Relaxed surfaces of GeSn2Mo3O12 (Pnma)

Miller indices refer to the conventional cell with roughly a = 9.1 Å, b = 17.5 Å, c = 7.9 Å. A slab's termination, or an adsorbate's site, needn't be the most stable one. Unless it was free, the lattice is the bulk crystal's, which may come from another functional.

A (101) slab (8 Ge, 24 Mo, 96 O and 16 Sn atoms), relaxed in r2SCAN with the first 46 atoms held:
144
Lattice="12.0188 0 0 0 17.5741 0 0 0 25.9126" pbc="T T F"
O 7.919 10.232 10.637
O 7.919 16.129 10.637
O 10.693 4.394 11.57
O 10.614 10.249 11.615
Ge 0.163 13.181 11.624
O 10.614 16.112 11.615
Ge 6.342 4.394 11.771
Mo 2.2 10.283 11.798
Mo 2.2 16.079 11.798
Sn 11.885 1.478 11.891
Mo 2.203 4.394 11.869
Sn 11.885 7.309 11.891
Sn 6.121 10.265 12.103
Sn 6.121 16.096 12.103
O 1.347 11.799 12.26
O 1.347 14.562 12.26
O 1.35 2.921 12.394
O 1.35 5.866 12.394
O 1.288 8.861 12.362
O 1.288 17.5 12.362
O 3.76 10.249 12.592
O 3.76 16.112 12.592
O 3.727 4.394 12.676
O 6.61 13.181 13.237
O 6.576 1.462 13.321
O 6.576 7.325 13.321
O 8.987 11.708 13.518
O 8.987 14.653 13.518
O 9.049 0.074 13.55
O 9.049 8.713 13.55
O 8.989 3.012 13.652
O 8.989 5.775 13.652
Sn 4.216 1.478 13.81
Sn 4.216 7.309 13.81
Sn 10.47 10.265 14.022
Mo 8.133 13.181 14.044
Sn 10.47 16.096 14.022
Mo 8.137 1.495 14.115
Mo 8.137 7.292 14.115
Ge 3.995 13.181 14.142
O 11.741 1.462 14.297
Ge 10.174 4.394 14.288
O 11.741 7.325 14.297
O 11.663 13.181 14.342
O 2.417 1.445 15.276
O 2.417 7.342 15.276
O 11.638 1.489 7.42
O 11.638 7.299 7.42
O 11.706 13.181 7.395
O 2.094 0.066 7.597
O 2.094 8.721 7.597
O 2.095 11.702 7.594
O 2.095 14.659 7.594
O 2.042 3.023 7.722
O 2.042 5.764 7.722
Sn 9.359 1.443 7.849
Sn 9.359 7.345 7.849
Mo 1.232 13.181 8.113
Mo 1.198 1.501 8.162
Mo 1.198 7.286 8.162
Sn 3.488 10.213 8.16
Ge 9.143 13.181 8.2
Sn 3.488 16.148 8.16
Ge 3.241 4.394 8.327
O 4.793 1.451 8.442
O 4.793 7.336 8.442
O 4.855 13.181 8.366
O 7.527 1.423 9.245
O 10.016 2.931 9.218
O 10.016 5.856 9.218
O 7.527 7.364 9.245
O 9.999 8.882 9.169
O 9.999 17.479 9.169
O 9.92 11.803 9.276
O 9.92 14.558 9.276
O 7.55 13.181 9.362
Mo 5.853 1.486 9.787
Mo 5.853 7.301 9.787
Mo 5.81 13.181 9.786
O 1.025 1.436 9.901
O 1.025 7.351 9.901
O 1.074 13.181 9.904
O 2.421 4.394 10.093
O 2.433 10.22 10.053
O 2.433 16.141 10.053
Mo 9.668 4.394 10.176
Mo 9.599 10.29 10.188
Mo 9.599 16.072 10.188
O 7.957 4.394 10.64
O 5.56 3.019 10.707
O 5.56 5.769 10.707
O 5.393 11.697 10.693
O 5.393 14.664 10.693
O 5.449 0.053 10.792
O 5.449 8.734 10.792
O 4.888 8.84 15.121
O 4.888 17.521 15.121
O 4.944 2.91 15.219
O 4.944 5.877 15.219
O 4.777 11.806 15.206
O 4.777 14.556 15.206
O 2.38 13.181 15.272
Mo 0.738 1.503 15.725
Mo 0.738 7.285 15.725
Mo 0.669 13.181 15.736
O 7.916 13.181 15.819
O 7.903 1.433 15.859
O 7.903 7.354 15.859
O 9.263 4.394 16.009
O 9.311 10.223 16.011
O 9.311 16.138 16.011
Mo 4.526 4.394 16.126
Mo 4.484 10.273 16.125
Mo 4.484 16.088 16.125
O 0.416 3.016 16.637
O 2.787 4.394 16.551
O 0.416 5.771 16.637
O 0.338 0.095 16.743
O 0.338 8.692 16.743
O 2.81 10.211 16.668
O 0.321 11.718 16.695
O 0.321 14.643 16.695
O 2.81 16.151 16.668
O 5.482 4.394 17.547
O 5.544 10.238 17.471
O 5.544 16.123 17.471
Ge 7.095 13.181 17.585
Ge 1.193 4.394 17.713
Sn 6.849 1.426 17.753
Mo 9.105 4.394 17.799
Sn 6.849 7.361 17.753
Mo 9.139 10.288 17.751
Mo 9.139 16.073 17.751
Sn 0.977 10.23 18.064
Sn 0.977 16.132 18.064
O 8.295 11.81 18.191
O 8.295 14.551 18.191
O 8.242 2.915 18.319
O 8.242 5.872 18.319
O 8.243 8.853 18.316
O 8.243 17.508 18.316
O 10.65 4.394 18.518
O 10.718 10.276 18.493
O 10.718 16.086 18.493

A (010) slab (8 Ge, 24 Mo, 96 O and 16 Sn atoms), relaxed in r2SCAN with the first 28 atoms held:
144
Lattice="7.8628 0 0 0 9.0899 0 0 0 49.5807" pbc="T T F"
O 5.905 3.345 21.778
O 5.889 7.89 21.778
O 2.073 1.289 21.869
O 1.859 5.834 21.869
O 4.577 1.303 23.329
Mo 4.997 3.003 23.295
O 3.554 3.982 23.346
Sn 1.269 4.383 23.312
O 7.217 5.848 23.329
Mo 6.797 7.548 23.295
O 0.377 8.527 23.346
Sn 2.663 8.928 23.312
O 6.021 3.323 24.717
O 5.773 7.868 24.717
O 2.09 1.222 24.864
O 1.842 5.767 24.864
O 7.486 0.563 26.235
O 4.309 5.108 26.235
Sn 5.2 0.162 26.269
Mo 1.066 1.542 26.286
O 0.646 3.242 26.252
Sn 6.594 4.707 26.269
Mo 2.866 6.087 26.286
O 3.286 7.787 26.252
O 6.004 3.256 27.712
O 5.79 7.801 27.712
O 1.973 1.2 27.803
O 1.958 5.745 27.803
O 1.374 0.555 7.405
O 2.557 5.099 7.405
O 7.782 2.927 7.929
O 4.013 7.472 7.929
O 6.638 0.257 8.444
O 5.156 4.802 8.444
Mo 0.266 1.255 8.468
Mo 3.666 5.8 8.468
Sn 4.59 0.121 9.001
Sn 7.204 4.666 9.001
O 1.038 1.258 10.121
O 2.893 5.803 10.121
O 6.434 3.148 10.327
O 5.361 7.693 10.327
Ge 1.847 0.011 11.299
Ge 2.084 4.556 11.299
O 3.806 3.743 11.581
O 0.125 8.288 11.581
O 5.013 1.137 11.684
Mo 5.344 2.832 11.695
O 6.781 5.682 11.684
Mo 6.45 7.377 11.695
O 1.754 1.141 12.847
O 2.177 5.686 12.847
O 6.113 3.169 13.252
O 5.681 7.714 13.252
Mo 1.01 1.498 14.456
Mo 2.922 6.043 14.456
Sn 5.115 0.175 14.596
O 7.396 0.585 14.602
O 0.685 3.211 14.565
Sn 6.68 4.72 14.596
O 4.399 5.13 14.602
O 3.247 7.756 14.565
O 2.1 1.122 15.817
O 1.831 5.667 15.817
O 6.069 3.333 16.132
O 5.725 7.878 16.132
O 3.568 3.999 17.441
O 0.363 8.544 17.441
O 4.565 1.31 17.453
Mo 5.004 3.004 17.515
Sn 1.307 4.365 17.464
O 7.229 5.855 17.453
Mo 6.791 7.549 17.515
Sn 2.624 8.91 17.464
O 2.057 1.291 18.907
O 1.875 5.836 18.907
O 5.89 3.327 19.047
O 5.905 7.872 19.047
Ge 5.594 0.111 20.403
O 7.503 0.591 20.402
Mo 1.119 1.592 20.394
O 0.734 3.272 20.397
Ge 6.201 4.656 20.403
O 4.292 5.136 20.402
Mo 2.812 6.137 20.394
O 3.197 7.817 20.397
O 4.666 1.273 29.183
Mo 5.05 2.953 29.187
O 3.571 3.954 29.178
Ge 1.662 4.434 29.178
O 7.128 5.818 29.183
Mo 6.744 7.498 29.187
O 0.36 8.499 29.178
Ge 2.269 8.979 29.178
O 1.958 1.218 30.534
O 1.973 5.763 30.534
O 5.988 3.254 30.674
O 5.806 7.799 30.674
Sn 5.239 0.18 32.117
O 7.5 0.545 32.139
Mo 1.072 1.541 32.066
O 0.634 3.235 32.128
Sn 6.556 4.725 32.117
O 4.294 5.09 32.139
Mo 2.859 6.086 32.066
O 3.298 7.779 32.128
O 2.138 1.212 33.448
O 1.793 5.757 33.448
O 6.032 3.423 33.764
O 5.762 7.968 33.764
O 4.616 1.334 35.016
O 3.464 3.96 34.979
Sn 1.183 4.37 34.985
O 7.178 5.879 35.016
O 0.467 8.505 34.979
Sn 2.748 8.915 34.985
Mo 4.941 3.047 35.124
Mo 6.853 7.592 35.124
O 2.181 1.376 36.328
O 1.75 5.921 36.328
O 5.686 3.404 36.733
O 6.108 7.948 36.733
Mo 1.413 1.713 37.886
O 1.082 3.408 37.897
Mo 2.519 6.258 37.886
O 2.85 7.953 37.897
O 7.737 0.802 37.999
O 4.057 5.347 37.999
Ge 5.778 4.534 38.281
Ge 6.016 9.079 38.281
O 2.502 1.397 39.254
O 1.429 5.942 39.254
O 4.97 3.287 39.459
O 6.825 7.832 39.459
Sn 0.659 4.424 40.58
Sn 3.273 8.968 40.58
Mo 4.197 3.29 41.113
O 2.707 4.288 41.136
Mo 7.597 7.835 41.113
O 1.224 8.833 41.136
O 3.85 1.618 41.652
O 0.081 6.163 41.652
O 5.306 3.99 42.176
O 6.488 8.535 42.176

A (001) slab (8 Ge, 24 Mo, 96 O and 16 Sn atoms), relaxed in r2SCAN:
144
Lattice="9.0899 0 0 0 17.5741 0 0 0 31.7001" pbc="T T F"
Sn 0.391 10.197 7.526
Sn 0.391 16.164 7.526
Ge 0.125 4.394 7.776
O 8.058 0.074 7.922
O 8.058 8.713 7.922
O 8.093 11.709 7.903
O 8.093 14.652 7.903
O 7.932 3.009 8.003
O 7.932 5.778 8.003
Mo 7.64 13.181 8.838
Mo 7.565 1.492 8.91
Mo 7.565 7.295 8.91
O 5.963 13.181 9.104
O 5.864 1.403 9.264
O 5.864 7.384 9.264
O 0.573 4.394 9.626
O 0.933 10.213 9.553
O 0.933 16.148 9.553
O 8.477 1.491 10.383
O 8.477 7.296 10.383
O 8.511 13.181 10.385
O 3.227 4.394 10.745
Sn 4.405 1.393 11.109
Mo 1.561 4.394 11.135
Sn 4.405 7.394 11.109
Mo 1.597 10.276 11.216
O 3.309 10.251 11.169
Mo 1.597 16.085 11.216
O 3.309 16.11 11.169
Ge 4.471 13.181 11.519
O 5.772 2.915 11.733
O 5.772 5.872 11.733
O 5.83 8.829 11.779
O 5.83 17.532 11.779
O 5.778 11.82 11.885
O 5.778 14.541 11.885
O 1.087 11.789 12.031
O 1.087 14.572 12.031
O 1.237 2.923 12.082
O 1.237 5.864 12.082
O 1.077 8.856 12.139
O 1.077 17.505 12.139
Ge 8.876 13.181 12.337
Sn 8.843 1.532 12.733
Mo 6.055 4.394 12.682
Sn 8.843 7.255 12.733
Mo 6.035 10.286 12.791
Mo 6.035 16.075 12.791
O 7.729 4.394 13.1
O 7.699 10.273 13.324
O 7.699 16.088 13.324
O 3.873 1.43 13.434
O 3.873 7.357 13.434
O 3.862 13.181 13.415
O 5.046 4.394 14.162
O 4.995 10.232 14.193
O 4.995 16.129 14.193
O 1.215 1.481 14.543
O 1.215 7.306 14.543
O 1.186 13.181 14.567
Mo 2.938 1.499 14.897
Mo 2.938 7.288 14.897
Mo 2.88 13.181 14.905
Sn 0.094 10.277 15.236
Sn 0.094 16.085 15.236
Ge 0.078 4.394 15.638
O 7.814 0.084 15.777
O 3.312 3.012 15.801
O 3.312 5.775 15.801
O 7.814 8.703 15.777
O 7.74 11.715 15.835
O 7.74 14.646 15.835
O 3.269 0.084 15.923
O 7.857 3.012 15.899
O 7.857 5.775 15.899
O 3.269 8.703 15.923
O 3.195 11.715 15.865
O 3.195 14.646 15.865
Ge 4.623 4.394 16.062
Sn 4.639 10.277 16.464
Sn 4.639 16.085 16.464
Mo 7.483 1.499 16.803
Mo 7.483 7.288 16.803
Mo 7.425 13.181 16.795
O 5.731 13.181 17.133
O 5.76 1.481 17.157
O 5.76 7.306 17.157
O 0.501 4.394 17.539
O 0.45 10.232 17.507
O 0.45 16.129 17.507
O 8.418 1.43 18.266
O 8.418 7.357 18.266
O 8.407 13.181 18.285
O 3.154 10.273 18.376
O 3.154 16.088 18.376
O 3.184 4.394 18.6
Mo 1.49 10.286 18.909
Mo 1.49 16.075 18.909
Sn 4.298 1.532 18.967
Mo 1.51 4.394 19.018
Sn 4.298 7.255 18.967
Ge 4.331 13.181 19.363
O 5.782 2.923 19.618
O 5.782 5.864 19.618
O 5.622 8.856 19.562
O 5.622 17.505 19.562
O 5.632 11.789 19.669
O 5.632 14.572 19.669
O 1.233 11.82 19.815
O 1.233 14.541 19.815
O 1.285 8.829 19.921
O 1.285 17.532 19.921
O 1.227 2.915 19.967
O 1.227 5.872 19.967
Ge 9.016 13.181 20.181
Mo 6.142 10.276 20.484
O 7.854 10.251 20.531
Mo 6.142 16.085 20.484
O 7.854 16.11 20.531
Sn 8.95 1.393 20.591
Mo 6.106 4.394 20.565
Sn 8.95 7.394 20.591
O 7.772 4.394 20.955
O 3.932 1.491 21.317
O 3.932 7.296 21.317
O 3.967 13.181 21.315
O 5.118 4.394 22.074
O 5.478 10.213 22.147
O 5.478 16.148 22.147
O 1.319 1.403 22.436
O 1.319 7.384 22.436
O 1.418 13.181 22.596
Mo 3.02 1.492 22.79
Mo 3.02 7.295 22.79
Mo 3.096 13.181 22.862
O 3.387 3.009 23.697
O 3.387 5.778 23.697
O 3.513 0.074 23.778
O 3.513 8.713 23.778
O 3.548 11.709 23.797
O 3.548 14.652 23.797
Ge 4.67 4.394 23.924
Sn 4.936 10.197 24.174
Sn 4.936 16.164 24.174

A (111) slab (8 Ge, 24 Mo, 96 O and 16 Sn atoms), relaxed in r2SCAN with the first 70 atoms held:
144
Lattice="12.0188 0 0 5.144 18.553 0 0 0 28.5412" pbc="T T F"
Ge 5.307 10.053 11.601
O 13.063 13.163 11.61
Mo 11.021 16.222 11.742
O 15.215 17.74 11.705
Sn 9.36 3.79 11.789
O 6.491 8.541 11.76
O 6.202 16.136 11.838
O 2.174 5.204 11.993
Mo 1.262 3.676 12.072
O 10.593 14.56 12.218
O 4.866 3.65 12.256
O 3.739 12.833 12.532
O 10.071 1.976 12.648
O 6.491 11.157 12.646
Mo 7.344 12.743 12.694
Sn 3.595 6.523 12.937
O 14.131 8.051 12.923
O 2.408 0.314 12.967
Mo 9.675 0.287 13.048
Sn 11.265 12.661 12.988
O 11.754 9.536 13.128
O 10.686 17.367 13.09
O 7.561 3.352 13.188
O 7.947 0.14 13.482
O 8.904 12.52 13.457
Mo 5.877 3.16 13.599
O 10.031 4.831 13.554
O 1.058 3.169 13.729
O 6.432 13.908 13.685
Sn 5.01 15.53 13.735
Mo 13.277 9.277 13.892
O 14.131 10.84 13.867
O 5.542 1.431 13.975
Ge 9.139 9.246 13.985
O 4.788 9.182 14.175
O 15.837 18.394 14.366
O 9.939 7.592 14.566
Mo 7.347 18.298 14.649
Ge 11.486 18.329 14.556
O 6.494 16.735 14.674
O 2.404 5.853 14.812
Sn 3.595 12.046 14.806
Mo 9.604 5.863 14.942
O 14.193 13.667 14.857
O 5.449 4.191 14.987
O 7.533 8.883 15.059
O 11.72 15.055 15.084
O 7.919 5.67 15.353
O 8.871 18.039 15.413
Mo 5.806 8.736 15.493
O 9.939 10.208 15.451
O 1.35 0.971 15.618
Sn 11.885 2.499 15.604
O 13.072 8.708 15.574
Sn 9.36 14.915 15.553
Mo 13.281 14.833 15.847
O 5.409 7.046 15.893
O 14.133 16.418 15.896
O 4.866 14.742 16.009
O 10.614 5.373 16.285
O 10.031 13.015 16.323
O 1.288 3.818 16.548
Mo 2.2 5.346 16.469
O 14.422 11.44 16.703
O 8.989 0.482 16.781
Sn 6.121 5.232 16.752
O 5.409 9.835 16.837
Mo 9.604 11.353 16.8
O 7.561 14.413 16.931
Ge 15.318 17.522 16.941
O 7.096 10.179 7.19
Sn 8.821 8.996 7.46
O 4.591 11.467 7.687
O 2.786 6.736 8.153
Ge 14.619 11.139 8.201
Mo 6.235 11.308 8.268
O 7.05 12.88 8.257
O 9.594 10.697 8.553
O 2.994 9.497 8.933
O 7.933 8.208 9.144
O 7.259 15.618 9.201
Sn 8.586 14.024 9.276
O 12.371 10.787 9.368
Mo 2.56 7.782 9.461
O 4.772 16.994 9.516
O 15.068 12.089 9.829
Mo 10.762 10.609 9.927
O 6.223 10.683 9.92
Sn 14.507 16.801 9.93
O 12.87 7.636 10.029
Mo 6.351 16.779 10.219
O 7.194 18.352 10.283
O 6.62 6.012 10.412
O 9.997 16.602 10.418
O 10.545 8.989 10.604
O 15.152 14.895 10.632
O 3.664 7.331 10.749
Mo 7.505 7.417 10.719
O 2.079 2.361 11.146
O 7.568 13.375 11.06
O 10.436 11.854 11.164
Mo 14.744 13.241 11.158
Ge 3.27 0.908 11.292
O 12.716 16.33 11.264
O 11.707 4 11.377
O 8.982 6.899 11.537
Sn 11.434 7.329 11.577
Sn 4.046 1.694 16.965
O 6.499 2.124 17.004
O 3.774 5.023 17.165
Ge 12.211 8.114 17.249
O 7.908 11.246 17.278
O 13.402 6.661 17.395
Mo 5.88 14.334 17.383
O 10.188 15.721 17.377
O 13.057 14.201 17.481
Mo 7.976 1.605 17.822
O 11.817 1.691 17.792
O 4.936 0.034 17.938
O 5.472 12.68 17.909
O 8.86 3.011 18.129
O 10.628 10.973 18.123
O 13.43 9.223 18.258
Mo 14.274 10.797 18.322
O 2.611 1.386 18.512
Sn 6.117 10.774 18.612
O 14.401 16.893 18.621
Mo 9.863 16.966 18.615
O 5.557 15.486 18.712
O 3.834 10.582 19.025
Mo 0.901 1.24 19.08
O 8.254 16.789 19.174
O 13.365 11.958 19.34
Sn 12.038 13.551 19.265
O 7.548 0.815 19.397
O 5.612 18.079 19.608
O 11.031 16.878 19.988
O 13.574 14.695 20.285
Mo 14.389 16.267 20.273
Ge 6.005 16.436 20.34
O 0.676 2.287 20.388
O 16.034 16.108 20.854
Sn 6.66 0.026 21.081
O 13.529 17.397 21.351

A (120) slab (8 Ge, 24 Mo, 96 O and 16 Sn atoms), relaxed in r2SCAN with the first 58 atoms held:
144
Lattice="7.8628 0 0 0 25.2855 0 0 0 28.6041" pbc="T T F"
Mo 2.866 22.515 11.71
O 0.731 5.834 11.837
O 5.773 24.887 11.821
O 5.773 12.142 11.927
O 7.486 14.48 12.075
O 3.572 18.972 12.316
O 4.577 2.381 12.578
O 1.859 8.7 12.56
Ge 1.664 19.312 12.645
O 1.958 21.215 12.563
Mo 6.797 10.923 12.726
Mo 1.066 15.219 12.719
Ge 6.199 6.83 12.8
O 5.905 4.927 12.882
O 6.004 17.442 12.885
O 3.286 23.761 12.868
O 4.291 7.17 13.129
O 0.377 11.662 13.37
O 2.09 14.001 13.519
O 2.09 1.255 13.625
O 7.132 20.308 13.608
Mo 4.997 3.627 13.735
Sn 2.663 11.927 13.673
Mo 2.814 7.894 13.828
O 0.646 16.418 13.925
O 5.79 22.756 13.927
Sn 5.2 24.803 13.898
O 5.889 10.115 14.055
O 7.486 25.115 14.153
O 3.554 4.295 14.451
O 1.958 19.295 14.549
Sn 1.269 4.607 14.706
O 1.859 6.653 14.677
O 4.577 12.992 14.679
Mo 6.745 21.516 14.776
Mo 1.066 0.497 14.869
Sn 6.594 17.483 14.931
O 6.021 2.869 14.979
O 3.201 9.102 14.996
O 6.021 15.409 15.085
O 4.309 17.748 15.234
O 0.359 22.24 15.475
O 7.217 5.649 15.736
O 2.073 11.968 15.719
O 1.973 24.483 15.722
Ge 2.267 22.58 15.804
Mo 4.997 14.191 15.885
Mo 2.866 18.487 15.878
O 0.646 1.743 16.027
O 5.889 8.195 16.041
Ge 5.596 10.098 15.959
O 5.79 20.71 16.044
O 7.503 10.438 16.288
O 3.554 14.93 16.529
O 1.842 17.268 16.677
O 1.842 4.523 16.784
O 4.662 23.576 16.767
Mo 6.797 6.895 16.894
O 1.063 19.573 7.193
O 7.15 13.73 7.354
O 5.396 15.942 7.645
Sn 4.517 17.789 8.043
O 6.458 18.556 8.099
O 4.789 6.227 8.391
O 2.4 12.563 8.354
Mo 6.553 14.844 8.472
Mo 0.122 19.36 8.578
O 6.124 8.715 8.757
Sn 6.654 10.692 9.173
O 0.032 15.78 9.24
O 1.753 5.283 9.337
O 4.618 11.025 9.339
O 7.635 20.956 9.284
O 6.976 24.297 9.407
Mo 5.071 7.459 9.515
Ge 1.771 16.482 9.488
O 5.746 1.652 9.695
Mo 3.043 11.808 9.726
O 5.691 13.928 9.743
O 1.067 18.248 9.696
Ge 5.449 3.458 9.968
O 7.204 3.852 10.127
O 3.548 8.163 10.11
O 4.759 17.335 10.221
O 1.881 10.555 10.287
Mo 6.713 0.301 10.491
Sn 1.449 8.444 10.463
O 1.812 23.233 10.58
Mo 0.962 4.573 10.663
O 5.931 6.736 10.922
O 4.367 21.926 10.887
O 3.257 13.039 11.012
Sn 6.558 21.863 10.962
O 0.367 0.937 11.127
O 6.064 19.671 11.065
O 2.008 3.296 11.387
O 7.104 9.834 11.357
O 1.9 16.084 11.357
Sn 2.537 1.249 11.51
Mo 5.097 18.343 11.65
Sn 5.066 14.168 11.756
Sn 1.134 15.242 16.848
Mo 1.165 11.067 16.955
Sn 6.469 2.876 17.094
O 5.939 0.828 17.217
O 5.832 13.326 17.247
O 3.173 19.576 17.247
O 4.299 3.188 17.478
O 2.132 9.739 17.539
Sn 2.626 7.546 17.642
O 7.189 16.371 17.592
O 0.436 7.484 17.717
O 2 22.674 17.682
Mo 4.893 24.837 17.941
O 5.743 6.177 18.024
Mo 2.781 3.824 18.113
Sn 5.38 20.966 18.142
O 5.813 18.855 18.317
O 0.827 12.075 18.383
O 3.273 0.272 18.477
O 7.479 21.247 18.494
Ge 1.517 0.667 18.636
O 1.815 2.473 18.909
O 4.999 11.162 18.908
O 1.76 15.482 18.861
Mo 6.975 17.602 18.878
Ge 5.703 12.928 19.116
Mo 1.139 21.951 19.089
O 3.044 5.113 19.197
O 3.703 8.454 19.321
O 0.687 18.385 19.265
O 5.684 24.127 19.267
O 3.964 13.63 19.364
Sn 2.722 18.717 19.431
O 2.193 20.695 19.847
Mo 4.053 10.05 20.026
Mo 2.622 14.566 20.132
O 0.858 23.183 20.213
O 6.332 16.847 20.25
O 2.527 10.854 20.505
Sn 0.586 11.621 20.561
O 1.465 13.468 20.959
O 3.219 15.679 21.25
O 4.994 9.837 21.411

A (011) slab (8 Ge, 24 Mo, 96 O and 16 Sn atoms), relaxed in r2SCAN with the first 96 atoms held:
144
Lattice="9.0899 0 0 0 19.2529 0 0 0 32.6891" pbc="T T F"
O 5.848 3.739 11.57
O 7.787 13.366 11.57
Mo 1.591 0.343 11.982
Mo 2.954 9.969 11.982
O 7.801 8.323 12.057
O 5.834 17.949 12.057
Sn 4.707 6.677 12.202
Sn 8.928 16.304 12.202
O 3.256 8.235 12.252
O 1.289 17.862 12.252
O 8.527 3.337 12.51
O 5.108 12.963 12.51
O 0.563 6.282 13.002
O 3.982 15.909 13.002
O 5.834 1.384 13.259
Sn 4.383 2.942 13.31
O 7.801 11.01 13.259
Sn 0.162 12.569 13.31
O 1.289 1.297 13.455
Mo 7.499 9.276 13.53
O 3.256 10.923 13.455
Mo 6.136 18.903 13.53
O 3.242 5.88 13.942
O 5.819 9.119 13.883
O 1.303 15.507 13.942
O 7.816 18.745 13.883
Mo 1.542 5.739 14.34
Mo 3.003 15.366 14.34
O 5.767 4.125 14.467
O 7.868 13.751 14.467
Sn 8.928 2.373 14.583
Sn 4.707 11.999 14.583
O 1.222 4.024 14.693
O 3.323 13.65 14.693
O 8.505 8.673 14.878
O 5.13 18.3 14.878
O 3.982 2.04 15.41
O 0.563 11.666 15.41
O 1.2 6.753 15.788
O 5.745 6.76 15.773
O 3.345 16.38 15.788
O 7.89 16.386 15.773
Mo 6.087 5.004 15.982
Mo 7.548 14.631 15.982
Ge 4.433 8.14 16.069
Ge 0.112 17.767 16.069
O 1.303 1.606 16.337
O 3.242 11.233 16.337
O 7.787 4.802 16.352
O 5.848 14.428 16.352
Ge 8.978 7.894 16.62
Ge 4.657 17.521 16.62
Mo 3.003 1.404 16.707
Mo 1.542 11.03 16.707
O 1.2 9.275 16.916
O 5.745 9.281 16.902
O 3.345 18.901 16.916
O 7.89 18.908 16.902
O 5.108 4.369 17.279
O 8.527 13.995 17.279
O 3.96 7.361 17.811
O 0.585 16.988 17.811
O 7.868 2.385 17.996
O 5.767 12.011 17.996
Sn 0.162 4.036 18.106
Sn 4.383 13.662 18.106
O 3.323 2.283 18.222
O 1.222 11.91 18.222
Mo 7.548 0.669 18.35
Mo 6.087 10.295 18.35
O 5.848 0.528 18.747
O 7.787 10.154 18.747
O 1.274 6.916 18.806
O 3.271 16.542 18.806
O 7.801 5.112 19.234
Mo 2.954 6.758 19.159
O 5.834 14.738 19.234
Mo 1.591 16.385 19.159
Sn 4.707 3.466 19.379
O 3.256 5.024 19.43
Sn 8.928 13.093 19.379
O 1.289 14.651 19.43
O 8.527 0.126 19.688
O 5.108 9.752 19.688
O 0.563 3.071 20.179
O 3.982 12.698 20.179
O 7.801 7.799 20.437
O 5.834 17.426 20.437
Sn 0.162 9.357 20.487
Sn 4.383 18.984 20.487
O 3.256 7.712 20.632
O 1.289 17.338 20.632
Mo 7.499 6.065 20.707
Mo 6.136 15.692 20.707
O 3.242 2.669 21.119
O 1.303 12.296 21.119
O 5.645 7.291 7.455
O 7.99 16.917 7.455
O 7.976 0.25 8.677
O 5.659 9.876 8.677
Ge 0.087 1.655 8.891
Mo 6.013 8.102 8.887
Ge 4.458 11.282 8.891
Mo 7.622 17.728 8.887
O 7.743 7.892 9.232
O 5.892 17.519 9.232
O 7.909 2.826 9.729
O 5.726 12.453 9.729
O 5.012 7.406 10.215
O 8.623 17.033 10.215
O 0.6 0.958 10.633
O 3.945 10.585 10.633
O 7.89 5.559 10.804
Sn 0.065 7.294 10.756
O 5.745 15.185 10.804
Sn 4.48 16.92 10.756
Mo 7.545 3.852 11.16
Mo 6.09 13.478 11.16
O 3.256 0.512 11.612
O 1.289 10.138 11.612
O 5.834 5.896 21.077
O 7.801 15.523 21.077
Mo 1.545 2.557 21.529
Mo 3 12.183 21.529
O 1.2 0.849 21.885
Sn 4.61 8.741 21.933
O 3.345 10.476 21.885
Sn 9.025 18.367 21.933
O 8.49 5.45 22.056
O 5.145 15.076 22.056
O 0.467 8.628 22.474
O 4.078 18.255 22.474
O 1.181 3.582 22.96
O 3.364 13.208 22.96
O 3.198 8.142 23.457
O 1.347 17.769 23.457
Ge 9.003 4.753 23.798
Mo 1.468 7.933 23.802
Ge 4.632 14.379 23.798
Mo 3.077 17.559 23.802
O 1.114 6.158 24.012
O 3.431 15.785 24.012
O 1.1 8.744 25.234
O 3.445 18.37 25.234
